Relaxed surfaces of ThRuSi (P4/nmm)

Miller indices refer to the conventional cell with roughly a = 4.2 Å, c = 6.8 Å. A slab's termination, or an adsorbate's site, needn't be the most stable one. Unless it was free, the lattice is the bulk crystal's, which may come from another functional.

A (001) slab (4 Ru, 4 Si and 4 Th atoms), relaxed in RPBE:
12
Lattice="4.2348 0 0 0 4.2348 0 0 0 27.0244" pbc="T T F"
Th 1.059 1.059 7.899
Si 3.176 3.176 8.692
Ru 3.176 1.059 9.978
Ru 1.059 3.176 9.978
Si 1.059 1.059 11.341
Th 3.176 3.176 12.226
Th 1.059 1.059 14.798
Si 3.176 3.176 15.683
Ru 3.176 1.059 17.047
Ru 1.059 3.176 17.047
Si 1.059 1.059 18.333
Th 3.176 3.176 19.125

A (001) slab with H added as an adsorbate (1 H, 8 Ru, 8 Si and 8 Th atoms), relaxed in RPBE with the first 16 atoms held:
25
Lattice="4.2348 4.2348 0 -4.2348 4.2348 0 0 0 27.0244" pbc="T T F"
Th 1.059 1.059 6.649
Th 1.059 5.294 6.649
Si -1.059 3.176 7.442
Si 3.176 3.176 7.442
Ru -1.059 1.059 8.728
Ru -3.176 3.176 8.728
Ru 1.059 3.176 8.728
Ru -1.059 5.294 8.728
Si 1.059 1.059 10.091
Si 1.059 5.294 10.091
Th -1.059 3.176 10.976
Th 3.176 3.176 10.976
Th 1.059 1.059 13.548
Th 1.059 5.294 13.548
Si -1.059 3.176 14.433
Si 3.176 3.176 14.433
Ru -1.059 5.294 15.689
Ru -1.059 1.059 15.809
Ru -3.176 3.176 15.762
Ru 1.059 3.176 15.762
Si -3.075 5.294 17.032
Si 0.958 5.294 17.032
Th -1.059 3 17.948
Th 3.176 3.352 17.948
H -1.059 1.059 19.318
